Relaxed structures: Tc3Rh on amorphous ZrO2

The learned potential PET-MAD made the oxide and the electrode by melting and quenching. DFT then relaxed the atoms toward forces of 0.1 eV/Å.

A periodic stack of oxide and electrode (O84Rh22Tc64Zr42), relaxed in r2SCAN:
212
Lattice="10.5 0 0 0 10.5 0 0 0 26.1585" pbc="T T T"
Zr 3.357 2.448 0.044
Zr 1.149 5.682 0.142
Zr 9.398 9.066 0.596
O 8.112 7.246 0.703
Zr 6.757 0.739 0.831
Zr 9.991 2.205 0.793
O 5.293 2.373 1.044
O 0.508 3.967 1.042
O 0.237 7.423 1.008
O 5.007 7.985 1.076
O 0.188 0.271 1.21
O 3.337 0.499 1.314
O 7.99 2.566 1.413
O 4.851 5.491 1.649
O 7.665 9.521 1.609
Zr 6.583 4.102 1.667
O 2.569 8.671 1.9
O 2.884 2.894 2.078
O 2.119 5.815 2.091
Zr 6.926 7.654 2.226
Zr 1.721 10.435 2.546
Zr 3.792 7.069 2.553
O 7.452 5.617 2.74
O 5.899 0.461 2.817
Zr 0.752 7.209 2.994
Zr 4.389 1.842 3.054
Zr 1.456 3.967 3.091
O 0.172 2.335 3.177
O 0.296 9.172 3.266
O 10.397 5.351 3.416
O 5.648 3.464 3.452
O 8.39 7.848 3.623
O 5.382 7.425 3.746
O 8.549 0.317 3.993
O 2.898 0.676 4.06
O 2.452 7.35 4.16
Zr 8.657 5.891 4.425
O 8.267 3.91 4.696
O 2.594 4.133 4.699
Zr 6.652 0.163 4.772
Zr 9.557 1.999 4.916
O 10.409 7.243 5.023
Zr 9.526 9.224 4.981
O 5.111 1.62 5.108
O 0.243 0.373 5.408
Zr 6.409 3.388 5.38
O 5.038 9.502 5.494
O 7.568 1.737 5.767
O 7.139 6.428 5.787
Zr 5.359 7.477 5.897
O 7.672 9.244 5.932
Zr 3.552 0.397 6.094
Zr 1.712 7.246 6.127
O 3.683 6.459 6.351
O 10.219 3.026 6.493
O 2.431 9.188 6.452
O 5.22 4.406 6.615
O 2.925 2.248 6.669
Zr 3.125 4.274 6.712
O 1.329 5.344 6.91
Tc 0.699 10.076 7.287
Tc 7.842 7.543 7.472
Rh 7.062 1.997 7.806
Tc 10.125 8.104 8.025
Tc 8.07 10.036 7.966
Rh 9.785 1.652 8.114
Tc 0.019 4.168 8.14
Rh 5.53 8.896 8.258
Tc 2.206 1.696 8.511
Tc 6.108 4.621 8.475
Rh 4.088 6.563 8.598
Tc 2.518 8.853 8.624
Tc 1.309 6.263 8.872
Tc 8.885 5.728 8.968
Tc 3.906 0.212 9.415
Tc 8.126 3.326 9.521
Tc 6.613 6.888 9.588
Tc 6.412 0.451 9.662
Tc 5.135 2.793 9.656
Tc 0.607 0.096 9.784
Rh 2.751 4.112 9.751
Tc 8.66 8.7 9.902
Tc 0.378 2.789 10.218
Tc 8.752 0.762 10.414
Tc 0.466 8.01 10.528
Tc 4.552 8.419 10.632
Tc 4.949 5.35 10.879
Tc 2.799 6.687 10.908
Tc 10.46 5.463 10.964
Tc 2.564 1.718 11.063
Rh 7.781 5.164 11.404
Tc 2.324 9.539 11.429
Tc 6.861 2.638 11.697
Rh 6.996 9.202 11.668
Rh 5.119 0.601 11.842
Tc 9.33 2.987 12.124
Tc 4.214 3.255 12.118
Rh 1.564 3.935 12.326
Rh 9.085 7.332 12.355
Tc 9.635 9.776 12.381
Tc 6.099 7.03 12.506
Tc 0.763 1.202 12.697
Tc 1.244 6.945 12.843
Tc 7.664 0.754 13.065
Tc 3.725 8.379 13.151
Tc 6.012 4.496 13.321
Tc 3.575 5.661 13.311
Tc 3.246 0.588 13.54
Tc 9.88 5.076 13.464
Rh 1.249 9.348 13.997
Tc 5.59 9.701 14.005
Tc 7.781 5.95 14.245
Rh 5.393 2.039 14.31
Rh 8.005 3.001 14.427
Rh 2.95 3.169 14.397
Rh 7.901 8.698 14.36
Tc 0.144 3.031 14.66
Rh 9.623 0.433 14.76
Rh 1.546 5.386 14.915
Tc 5.294 6.863 14.876
Tc 10.187 7.464 14.976
Tc 1.59 1.135 15.29
Tc 2.926 7.611 15.514
Rh 7.085 0.531 15.803
Tc 6.206 4.536 15.91
Tc 3.701 10.197 15.903
Tc 3.728 4.883 16.107
Tc 9.867 5.236 16.434
Tc 4.237 2.369 16.573
Tc 7.683 6.869 16.552
Tc 5.536 8.619 16.617
Tc 9.018 9.304 16.689
Rh 9.142 2.778 16.752
Rh 1.562 3.387 16.832
Tc 1.346 9.09 16.774
Tc 6.554 2.551 17.309
Rh 0.104 0.872 17.352
Tc 2.083 6.191 17.381
Tc 5.412 6.256 17.703
Tc 9.978 7.368 17.69
Tc 2.63 0.998 17.805
Tc 5.347 0.331 17.896
Tc 7.944 4.759 17.872
Tc 3.373 8.564 18.048
Rh 8.076 0.609 18.257
Tc 7.207 8.641 18.311
O 6.742 3.291 19.188
O 1.922 5.601 19.469
Zr 10.473 9.723 19.528
O 4.904 5.263 19.578
O 3.121 2.001 19.719
O 10.403 7.631 19.688
O 8.467 5.287 19.827
O 5.318 0.884 19.901
Zr 0.027 5.64 20.144
O 8.209 1.403 20.244
Zr 4.967 3.069 20.241
O 3.207 8.521 20.158
Zr 6.678 6.282 20.29
O 7.002 8.316 20.346
O 10.49 3.436 20.36
Zr 3.474 6.504 20.392
O 1.277 0.431 20.57
Zr 3.506 10.482 20.579
Zr 8.354 3.287 20.672
Zr 7.013 10.354 20.754
Zr 1.612 2.446 21.047
O 9.119 9.671 21.025
O 3.294 3.813 21.456
O 6.584 4.395 21.459
O 5.222 6.956 21.626
O 5.144 9.947 21.954
O 5.636 2.21 22.076
O 10.115 5.518 22.054
O 2.759 6.331 22.304
O 2.938 0.909 22.443
O 8.721 2.801 22.606
O 0.756 8.346 22.62
Zr 9.377 8.884 22.83
O 7.837 7.474 22.924
O 1.236 3.049 23.047
Zr 5.863 8.211 22.99
O 7.4 10.218 23.014
Zr 2.928 4.429 23.399
O 10.177 0.257 23.521
Zr 6.224 3.85 23.455
Zr 5.016 0.904 23.612
Zr 9.964 4.351 23.687
O 7.921 4.905 23.756
O 4.794 5.266 23.808
Zr 2.18 7.645 23.775
O 3.997 8.633 23.915
Zr 8.483 1.31 24.011
Zr 1.593 0.713 24.086
O 4.191 2.832 24.16
O 1.378 5.594 24.21
O 6.62 2.036 24.51
O 6.066 7.32 24.843
Zr 8.01 6.598 24.935
O 9.222 8.425 24.892
O 3.506 0.666 24.982
O 1.749 9.402 25.035
O 9.534 2.765 25.054
O 9.771 5.567 25.346
O 5.631 10.275 25.643
O 1.442 1.932 25.68
O 3.07 4.484 25.762
Zr 4.756 6.018 25.817
O 2.905 7.116 25.773
O 8.577 0.497 25.941
O 6.531 4.886 25.935
Zr 3.672 9.334 26.114

A periodic stack of oxide and electrode (O84Rh22Tc64Zr42), relaxed in r2SCAN:
212
Lattice="10.5 0 0 0 10.5 0 0 0 26.5185" pbc="T T T"
Zr 2.399 3.129 0.283
Zr 7.048 5.496 0.322
O 6.095 9.569 0.431
Zr 7.34 0.833 0.496
O 3.228 1.249 0.625
Zr 9.602 3.186 0.716
O 0.873 4.514 0.908
O 3.144 6.379 1.25
O 0.356 7.11 1.381
Zr 9.301 8.681 1.372
O 0.504 2.031 1.549
O 7.877 2.673 1.64
O 8.859 5.001 1.589
Zr 2.267 8.338 1.724
O 8.601 0.081 2.138
O 5.891 1.122 2.085
O 3.539 3.385 2.068
O 6.079 4.945 2.068
O 0.601 9.535 2.114
O 3.65 9.74 2.433
O 8.094 7.638 2.478
Zr 3.949 1.391 2.663
Zr 4.032 5.334 2.806
Zr 0.314 5.529 2.791
Zr 0.191 0.765 3.107
Zr 7.62 4.134 3.221
O 2.083 1.222 3.616
O 2.618 7.645 3.577
O 2.024 5.037 3.743
O 5.092 6.908 3.747
O 6.174 9.494 3.669
Zr 7.295 0.723 3.756
O 9.131 1.89 3.967
O 9.581 4.466 4.03
O 6.584 2.734 4.167
O 10.496 6.946 4.269
Zr 7.341 7.968 4.307
Zr 4.343 8.836 4.26
O 8.588 9.621 4.509
O 4.421 0.928 4.682
O 4.367 4.445 4.69
O 7.357 5.772 4.681
O 0.32 0.391 5.298
Zr 1.694 7.468 5.438
O 2.809 9.303 5.52
O 1.174 2.828 5.691
Zr 9.316 5.803 5.726
Zr 2.416 0.885 5.779
Zr 9.772 2.339 5.832
Zr 2.542 4.348 5.756
O 5.719 8.032 5.845
O 7.144 0.9 5.891
Zr 5.402 5.942 5.854
Zr 5.609 2.321 6.001
O 3.31 6.396 6.104
O 8.494 7.692 6.12
O 0.83 5.576 6.336
Zr 9.365 9.699 6.394
O 3.539 2.638 6.496
O 8.895 3.951 6.582
O 6.096 4.146 6.645
O 0.48 8.464 6.671
O 9.262 1.099 7.361
Rh 5.979 8.354 8.096
Tc 7.33 0.414 8.164
Rh 4.757 0.469 8.233
Tc 8.293 7.246 8.155
Rh 2.086 0.308 8.276
Rh 3.402 5.64 8.272
Tc 8.571 4.796 8.406
Tc 0.633 5.385 8.432
Rh 6.127 5.69 8.514
Tc 3.368 2.815 8.565
Tc 0.283 8.171 8.623
Rh 6.458 2.955 8.666
Tc 10.137 1.08 9.219
Tc 8.916 9.34 9.699
Rh 3.551 9.192 9.804
Tc 4.734 4.345 10.146
Tc 2.132 4.368 10.135
Rh 1.847 6.971 10.087
Tc 6.227 9.918 10.088
Tc 10.115 3.373 10.222
Tc 9.633 6.358 10.186
Tc 4.695 7.003 10.178
Tc 4.903 1.794 10.335
Rh 1.887 1.828 10.394
Tc 7.125 7.427 10.445
Tc 1.06 9.749 10.468
Tc 7.602 1.626 10.605
Tc 7.525 4.594 10.661
Tc 9.836 0.72 11.807
Tc 3.073 0.185 11.898
Tc 10.174 8.33 11.933
Tc 3.374 5.476 12.197
Tc 0.821 5.934 12.312
Tc 5.926 5.879 12.29
Tc 5.035 8.37 12.285
Tc 7.878 9.623 12.295
Rh 5.54 0.475 12.389
Tc 3.708 2.8 12.353
Tc 6.125 3.263 12.435
Tc 9.054 3.644 12.422
Rh 2.407 8.104 12.403
Tc 1.168 3.43 12.476
Rh 8.574 6.304 12.603
Tc 7.694 1.632 13.451
Tc 1.048 10.033 13.528
Rh 10.264 1.889 14.051
Tc 2.378 1.597 14.216
Rh 6.688 7.406 14.2
Tc 3.795 9.744 14.215
Tc 3.842 7.111 14.315
Rh 4.78 4.435 14.392
Tc 7.393 4.596 14.424
Tc 0.817 7.377 14.392
Tc 9.168 8.741 14.375
Rh 10.223 4.691 14.486
Tc 2.292 4.896 14.452
Tc 6.546 9.971 14.483
Rh 5.006 1.699 14.693
Tc 8.796 6.44 15.542
Tc 8.626 0.51 15.785
Tc 8.655 2.975 15.812
Tc 0.561 10.493 15.913
Tc 1.089 3.024 15.989
Tc 5.073 8.281 16.128
Rh 2.435 8.567 16.18
Rh 6.166 3.34 16.418
Tc 1.234 5.969 16.513
Tc 6.392 6.085 16.476
Tc 2.999 0.896 16.597
Tc 3.554 3.526 16.553
Rh 7.614 8.653 16.565
Tc 6.129 0.575 16.813
Rh 10.347 8.161 16.798
Rh 3.557 6.237 17.079
Tc 9.831 4.615 17.376
Tc 0.123 1.684 17.785
Tc 4.355 9.743 17.857
Tc 7.969 1.857 18.034
Tc 8.278 6.541 18.047
Tc 4.783 2.104 18.339
Tc 5.126 4.761 18.335
Tc 1.464 9.903 18.252
Tc 8.945 10.014 18.266
Tc 1.688 3.734 18.471
Tc 7.488 4.278 18.454
Tc 2.398 1.554 19.083
O 8.276 8.186 19.282
O 4.893 9.448 19.706
O 8.279 3.049 19.94
O 1.727 8.335 19.858
O 4.087 5.001 20.073
Zr 2.648 6.41 20.087
O 5.594 2.352 20.246
O 1.395 4.752 20.21
Zr 10.16 8.462 20.152
Zr 6.832 9.461 20.169
Zr 9.844 4.501 20.49
O 9.107 10.212 20.463
O 9.703 6.481 20.7
Zr 3.16 9.626 20.883
Zr 4.037 3.224 21.123
O 2.913 1.342 21.25
O 3.867 7.555 21.226
O 6.845 7.918 21.53
O 6.987 0.445 21.614
Zr 7.029 3.025 21.618
O 8.252 4.765 21.952
O 5.598 4.398 22.118
O 1.73 6.41 22.143
O 4.715 9.688 22.258
O 9.793 8.561 22.353
Zr 8.908 0.017 22.479
O 0.112 3.671 22.488
Zr 8.478 6.7 22.515
O 1.846 9.747 22.508
O 5.371 2.234 22.944
Zr 5.098 7.669 22.871
O 8.219 2.068 23.028
O 2.996 3.45 22.965
Zr 2.115 1.275 23.258
Zr 1.52 4.84 23.29
O 0.046 0.916 23.371
Zr 5.83 0.346 23.465
Zr 1.178 8.024 23.553
O 10.13 6.317 23.757
O 7.048 7.053 23.877
O 7.646 9.835 23.884
O 4.573 5.892 23.96
O 3.113 7.843 24.027
Zr 9.731 2.668 24.193
Zr 5.082 3.941 24.197
O 3.546 0.63 24.395
O 5.303 9.014 24.575
O 1.312 2.652 24.933
O 1.802 5.741 25.101
O 6.655 4.242 25.378
O 9.605 4.335 25.447
O 0.508 8.136 25.414
O 5.939 1.133 25.477
Zr 7.095 8.444 25.467
Zr 3.67 6.684 25.674
O 3.788 4.124 25.8
O 8.907 1.821 25.881
Zr 10.448 6.21 25.947
Zr 4.351 10.3 26.185
O 5.699 6.847 26.336
O 8.474 7.008 26.334
O 8.525 9.652 26.325
O 3.226 8.616 26.485

A periodic stack of oxide and electrode (O84Rh22Tc64Zr42), relaxed in r2SCAN:
212
Lattice="10.5 0 0 0 10.5 0 0 0 26.3519" pbc="T T T"
Zr 4.447 0.545 0.122
O 2.81 2.104 0.18
Zr 7.401 9.334 0.161
Zr 7.56 2.18 0.316
O 5.367 5.385 0.3
O 5.422 2.463 0.417
O 9.44 3.176 0.357
Zr 3.69 4.123 0.361
O 1.357 8.143 0.575
O 0.678 0.712 0.8
O 8.556 0.507 0.918
O 9.342 8.689 0.988
O 6.105 0.061 1.241
O 2.626 5.726 1.189
O 3.079 10.056 1.151
O 7.694 5.898 1.258
O 10.46 5.742 1.718
O 1.196 3.267 1.826
Zr 5.728 6.545 1.957
O 4.334 7.976 2.069
O 6.971 8.241 2.085
Zr 2.21 1.422 2.211
O 7.467 2.971 2.214
Zr 9.562 3.733 2.392
O 3.869 3.794 2.433
Zr 2.289 8.453 2.373
O 4.237 1.154 2.502
Zr 8.954 7.039 2.54
Zr 9.815 10.318 2.455
Zr 5.584 2.56 2.973
Zr 2.054 4.88 3.021
Zr 5.294 9.688 2.96
O 1.333 10.273 3.107
O 9.931 1.825 3.23
O 10.472 8.274 3.265
O 8.554 5.15 3.458
O 2.188 6.83 3.682
O 5.732 5.996 3.816
O 6.37 0.759 3.886
O 3.552 9.516 3.975
O 0.266 4.223 4.175
O 8.83 9.977 4.176
O 2.206 1.917 4.335
O 8.542 7.24 4.738
O 6.063 8.763 4.728
O 5.256 3.031 4.846
O 2.819 4.789 4.984
Zr 0.03 2.285 5.244
Zr 2.367 10.458 5.286
Zr 9.118 5.275 5.405
Zr 10.065 8.592 5.402
Zr 7.246 10.205 5.42
O 8.679 3.165 5.625
Zr 6.019 6.904 5.6
O 0.368 0.322 5.745
O 1.628 8.588 5.69
Zr 2.292 6.636 5.818
Zr 3.328 3.07 5.971
O 0.185 6.448 6.124
O 7.097 5.236 6.186
O 4.203 6.93 6.311
O 1.336 3.129 6.526
Zr 6.677 3.13 6.469
O 3.435 1.036 6.605
O 6.609 1.056 6.749
O 8.699 9.425 6.687
O 4.821 3.623 7.217
Rh 10.127 0.672 7.931
Rh 9.017 3.607 8.04
Tc 7.558 5.924 8.182
Tc 10.023 6.453 8.154
Tc 8.431 8.286 8.344
Tc 5.682 10.396 8.293
Rh 3.297 7.041 8.418
Tc 1.117 2.904 8.535
Tc 3.3 1.327 8.688
Tc 5.717 7.978 8.781
Tc 5.416 2.955 9.016
Tc 7.426 1.619 9.074
Tc 0.87 8.711 9.254
Tc 3.489 9.362 9.54
Tc 3.005 3.89 9.653
Rh 5.096 5.49 9.709
Tc 1.495 6.008 9.719
Tc 1.396 0.65 10.034
Tc 9.646 2.176 10.096
Tc 9.404 5.071 10.18
Tc 9.406 10.269 10.242
Tc 7.076 9.534 10.272
Rh 7.274 6.858 10.544
Tc 5.04 0.829 10.598
Tc 7.303 3.939 10.562
Tc 9.675 7.507 10.746
Rh 0.88 3.769 11.064
Tc 2.607 7.613 11.279
Tc 5.102 8.189 11.306
Rh 4.914 3.37 11.462
Tc 7.447 1.453 11.611
Tc 2.797 2.016 11.629
Tc 0.67 9.226 11.831
Tc 3.133 5.226 11.971
Rh 3.232 9.982 12.134
Tc 5.727 5.715 12.226
Tc 0.685 6.069 12.335
Tc 0.23 1.249 12.467
Rh 8.656 9.64 12.646
Rh 9.215 3.224 12.779
Rh 8.428 5.667 12.779
Tc 6.148 10.021 12.809
Tc 4.863 1.481 13.307
Rh 6.689 3.354 13.32
Rh 6.962 7.747 13.421
Tc 1.397 3.57 13.509
Tc 4.217 7.15 13.741
Tc 9.82 7.577 13.734
Tc 1.872 8.425 13.862
Tc 2.328 1.143 14.111
Tc 3.888 3.761 14.084
Tc 8.076 1.211 14.21
Tc 2.089 5.931 14.503
Tc 10.49 10.185 14.452
Tc 6.197 5.493 14.625
Rh 4.149 9.684 14.586
Tc 10.27 5.022 15.028
Tc 0.014 2.201 15.22
Tc 8.203 3.651 15.416
Tc 6.195 0.302 15.543
Tc 8.214 6.629 15.506
Rh 8.277 9.197 15.506
Tc 5.765 2.977 15.86
Tc 5.801 7.842 15.873
Tc 4.11 5.18 16.108
Rh 0.379 7.746 16.149
Tc 3.712 1.622 16.166
Tc 1.981 3.663 16.19
Tc 3.058 7.695 16.166
Tc 1.97 10.101 16.183
Tc 8.272 1.483 16.781
Rh 10.106 10.414 17.124
Rh 6.536 5.224 17.231
Rh 4.348 9.591 17.272
Rh 9.934 3.745 17.391
Tc 1.881 5.814 17.409
Tc 9.281 6.064 17.563
Tc 6.984 9.297 17.724
Tc 1.024 1.882 17.894
Tc 5.8 1.224 18.035
Rh 4.122 3.534 18.004
Rh 4.633 7.039 18.147
Tc 7.251 3.122 18.225
Tc 9.256 8.402 18.226
Tc 3.05 1.079 18.493
Tc 7.288 6.979 18.81
O 1.585 5.917 19.404
O 0.103 2.249 19.767
O 2.311 9.973 19.769
O 4.746 0.814 19.884
O 10.064 8.741 20.013
Zr 4.223 9.225 19.977
Zr 0.459 0.14 20.05
O 4.454 3.832 20.069
O 7.408 3.413 20.203
Zr 3.305 5.392 20.399
O 4.333 7.146 20.43
Zr 0.14 6.761 20.534
O 7.072 6.434 20.773
Zr 5.639 2.415 20.855
Zr 7.996 8.789 21.075
O 9.864 4.918 21.164
O 5.857 8.999 21.252
Zr 0.354 3.055 21.577
O 1.901 4.398 21.669
Zr 7.918 4.679 21.72
O 1.619 7.513 21.743
O 8.996 10.451 21.69
O 1.096 1.063 21.791
O 9.258 7.426 22.043
Zr 5.622 6.923 22.255
O 3.55 9.903 22.296
O 4.035 2.408 22.386
O 4.15 5.506 22.373
O 6.449 1.058 22.523
O 6.314 3.676 22.461
O 9.084 2.799 22.614
Zr 2.673 1.093 23.089
O 7.178 8.578 23.077
Zr 8.618 0.956 23.402
O 7.29 5.929 23.412
Zr 2.358 8.192 23.431
Zr 5.45 9.819 23.397
O 4.449 7.945 23.526
Zr 2.728 4.554 23.584
O 1.528 2.775 23.737
Zr 5.701 2.579 24.019
Zr 8.825 7.556 24.026
O 4.361 0.959 24.418
O 2.35 6.388 24.428
O 1.904 10.016 24.422
O 0.377 7.925 24.537
O 10.195 1.159 24.748
O 4.241 3.877 24.708
O 8.875 9.535 24.778
O 7.143 1.067 24.913
O 7.193 3.589 25.12
O 9.441 5.914 25.274
O 5.531 9.5 25.435
O 7.314 7.536 25.526
O 1.677 4.368 25.639
Zr 7.356 5.513 25.688
Zr 0.246 9.71 25.681
Zr 0.749 2.515 25.907
Zr 0.885 6.303 26.111

A periodic stack of oxide and electrode (O84Rh22Tc64Zr42), relaxed in r2SCAN:
212
Lattice="10.5 0 0 0 10.5 0 0 0 26.3394" pbc="T T T"
Zr 7.368 5.637 0.051
Zr 6.561 2.352 0.236
O 8.286 3.324 0.395
Zr 4.03 6.055 0.426
O 1.943 6.311 0.421
O 7.475 0.477 0.559
O 8.132 7.477 0.691
O 10.158 1.787 1.15
O 3.727 8.078 1.067
O 2.351 0.19 1.28
O 0.25 4.306 1.362
O 10.046 9.669 1.466
O 5.17 1.872 1.69
O 6.124 9.117 1.806
O 3.289 4.645 1.918
O 10.479 7.132 1.868
O 7.903 5.062 2.015
O 5.501 6.383 2.015
Zr 1.394 5.741 2.302
Zr 0.855 0.706 2.488
Zr 9.115 3.413 2.567
Zr 6.502 0.367 2.821
Zr 3.992 3.013 2.975
Zr 4.61 8.04 2.952
O 7.493 2.248 3.065
Zr 9.516 8.464 3.182
O 2.243 2.053 3.346
Zr 6.787 5.775 3.51
O 2.708 7.319 3.468
O 8.223 10.149 3.716
O 10.157 1.979 3.81
O 0.146 4.567 3.771
O 5.426 4.227 3.959
O 8.164 7.15 3.964
O 5.151 9.704 4
O 0.501 9.781 3.988
O 5.213 1.645 4.319
O 0.179 7.144 4.414
O 8.113 4.391 4.543
O 5.233 6.823 4.632
O 2.983 4.041 4.744
Zr 1.141 3.165 4.987
Zr 6.646 2.911 5.188
Zr 9.525 0.473 5.319
Zr 1.807 8.045 5.259
Zr 9.539 5.729 5.358
Zr 4.21 5.374 5.639
O 3.097 9.57 5.803
Zr 4.838 0.175 5.853
O 0.726 1.425 5.968
O 8.305 1.915 6.03
O 9.28 8.997 5.951
O 2.565 6.468 6.2
O 0.314 4.499 6.368
O 5.725 4.334 6.509
O 8.053 6.334 6.587
O 5.971 1.687 6.733
O 6.155 9.456 6.722
Zr 7.72 8.272 7.097
Tc 0.118 8.853 7.563
Tc 2.414 9.864 7.689
Tc 0.607 1.002 7.888
Tc 1.114 6.371 7.918
Tc 7.761 1.703 8.03
Rh 1.453 3.599 8.089
Rh 3.885 1.775 8.217
Tc 5.417 4.134 8.497
Rh 7.815 5.84 8.643
Rh 4.78 7.051 8.76
Tc 6.095 10.264 8.81
Tc 8.937 10.428 9.034
Tc 3.225 4.932 9.284
Tc 9.558 7.659 9.443
Tc 2.268 7.531 9.502
Tc 10.022 2.532 9.601
Tc 3.844 9.695 9.629
Tc 2.118 1.736 9.882
Tc 5.801 2.092 9.917
Tc 7.786 3.72 9.853
Tc 0.067 5.211 9.968
Rh 0.96 9.798 9.95
Tc 7.077 7.938 10.052
Tc 5.923 5.574 10.578
Rh 7.979 1.339 11.074
Tc 4.087 3.542 11.115
Tc 8.354 5.996 11.329
Tc 4.518 7.686 11.252
Tc 6.248 9.857 11.26
Tc 1.453 3.584 11.372
Rh 4.112 0.872 11.543
Tc 9.01 9.417 11.464
Tc 0.11 1.137 11.617
Tc 2.474 5.983 11.626
Tc 0.419 7.606 11.582
Tc 2.51 9.06 12.033
Tc 9.128 3.422 12.156
Tc 6.662 3.44 12.307
Rh 0.002 5.374 12.947
Tc 6.492 7.211 12.867
Tc 4.906 5.147 12.981
Tc 2.217 0.972 13.064
Rh 6.294 1.23 13.33
Tc 4.814 9.509 13.403
Rh 0.235 9.719 13.403
Rh 9.082 7.525 13.452
Tc 8.974 1.166 13.553
Rh 4.131 2.678 13.647
Rh 7.416 9.518 13.675
Rh 0.634 2.875 13.754
Tc 2.469 4.777 13.843
Tc 3.716 7.239 13.828
Tc 7.743 5.237 13.966
Tc 1.246 7.489 14.165
Tc 2.565 9.649 14.751
Tc 6.121 3.234 15.308
Tc 8.947 3.176 15.287
Rh 2.427 1.792 15.527
Tc 5.336 6.015 15.472
Tc 10.183 6.08 15.547
Tc 9.401 9.374 15.5
Rh 4.855 0.67 15.608
Tc 7.516 0.892 15.631
Tc 7.188 7.788 15.558
Tc 10.493 1.101 15.8
Tc 3.739 3.95 15.917
Rh 4.629 8.412 15.999
Tc 0.968 3.924 16.138
Tc 2.672 6.281 16.096
Tc 7.594 5.284 16.529
Tc 1.014 8.403 16.772
Tc 2.856 10.245 17.167
Tc 8.973 7.448 17.315
Rh 7.734 9.675 17.529
Tc 6.312 1.879 17.596
Rh 8.945 1.756 17.698
Tc 9.376 4.371 17.656
Tc 3.778 2.002 17.814
Rh 5.312 4.449 17.797
Tc 6.181 7.114 17.799
Tc 1.195 2.11 17.911
Tc 0.765 6.131 17.884
Tc 5.23 10.012 17.932
Tc 10.368 9.993 17.983
Rh 2.626 4.429 18.203
Rh 3.306 7.751 18.229
O 8.797 4.867 19.546
O 7.066 2.223 19.626
O 3.562 1.482 19.803
O 6.542 6.36 19.949
O 5.729 10.071 19.912
Zr 7.619 0.235 20.035
O 0.935 2.666 19.981
O 0.14 6.58 19.976
O 0.023 9.451 19.961
Zr 8.429 7.245 20.122
O 4.966 4.138 20.156
Zr 4.418 6.157 20.332
Zr 1.546 8.077 20.264
O 3.696 8.123 20.322
Zr 7.048 4.066 20.419
O 2.478 4.977 20.39
Zr 0.103 4.534 20.591
Zr 0.495 0.776 20.885
Zr 3.114 3.066 20.96
Zr 4.046 10.248 20.95
O 8.014 8.985 21.097
O 9.083 1.048 21.448
O 2.052 9.895 21.414
O 8.848 3.809 21.703
O 8.687 6.59 22.027
O 4.154 1.434 22.227
O 1.553 2.001 22.225
O 2.008 7.333 22.213
O 6.409 3.489 22.319
O 4.912 6.305 22.328
O 6.859 0.538 22.547
O 0.577 4.969 22.494
O 4.579 9.329 22.738
O 10.406 9.547 22.82
O 3.348 3.965 22.881
Zr 8.11 2.298 22.986
Zr 8.384 9.613 23.108
Zr 1.692 8.992 23.428
Zr 9.253 5.446 23.521
Zr 2.112 5.762 23.699
Zr 5.123 0.633 23.812
Zr 5.064 7.593 23.835
Zr 2.323 2.282 24.048
Zr 5.324 4.078 23.999
O 6.812 8.691 24.06
O 9.284 3.47 24.183
O 2.819 0.167 24.281
O 8.829 0.782 24.27
O 7.129 5.303 24.291
O 0.45 6.899 24.283
O 6.591 2.253 24.55
O 3.142 7.924 24.62
O 4.02 5.589 24.724
O 4.227 2.382 24.8
O 1.52 4.102 24.884
O 0.727 1.651 25.216
O 8.966 8.977 25.273
O 1.006 9.237 25.567
O 5.057 10.014 25.595
O 9.366 5.637 25.685
O 5.768 7.144 25.847
Zr 10.364 3.426 25.941
Zr 9.919 0.222 25.967
Zr 10.236 7.517 26.208
Zr 6.943 8.967 26.249
Zr 3.088 9.57 26.181
O 5.673 4.317 26.319
